Relaxed crystal structures

SrRu2As2 (I4/mmm), relaxed in r2SCAN+rVV10:
{"group": "I4/mmm", "cell": {"a": 4.161, "c": 11.274}, "sites": [["Sr", "2a", 0, 0, 0], ["Ru", "4d", 0, 0.5, 0.25], ["As", "4e", 0, 0, 0.358]]}

SrRh2As2 (I4/mmm), relaxed in r2SCAN+rVV10:
{"group": "I4/mmm", "cell": {"a": 4.04, "c": 11.999}, "sites": [["Sr", "2a", 0, 0, 0], ["Rh", "4d", 0, 0.5, 0.25], ["As", "4e", 0, 0, 0.3645]]}

NaIr2As2 (I4/mmm), relaxed in r2SCAN+rVV10:
{"group": "I4/mmm", "cell": {"a": 4, "c": 12.128}, "sites": [["Na", "2a", 0, 0, 0], ["Ir", "4d", 0, 0.5, 0.25], ["As", "4e", 0, 0, 0.3653]]}

SrOs2As2 (I4/mmm), relaxed in r2SCAN+rVV10:
{"group": "I4/mmm", "cell": {"a": 4.167, "c": 11.439}, "sites": [["Sr", "2a", 0, 0, 0], ["Os", "4d", 0, 0.5, 0.25], ["As", "4e", 0, 0, 0.3587]]}

SrTc2As2 (I4/mmm), relaxed in r2SCAN+rVV10:
{"group": "I4/mmm", "cell": {"a": 4.032, "c": 12.49}, "sites": [["Sr", "2a", 0, 0, 0], ["Tc", "4d", 0, 0.5, 0.25], ["As", "4e", 0, 0, 0.3652]]}

LaRu2As2 (I4/mmm), relaxed in PBE:
{"group": "I4/mmm", "cell": {"a": 4.203, "c": 10.877}, "sites": [["La", "2a", 0, 0, 0], ["Ru", "4d", 0, 0.5, 0.25], ["As", "4e", 0, 0, 0.3641]]}
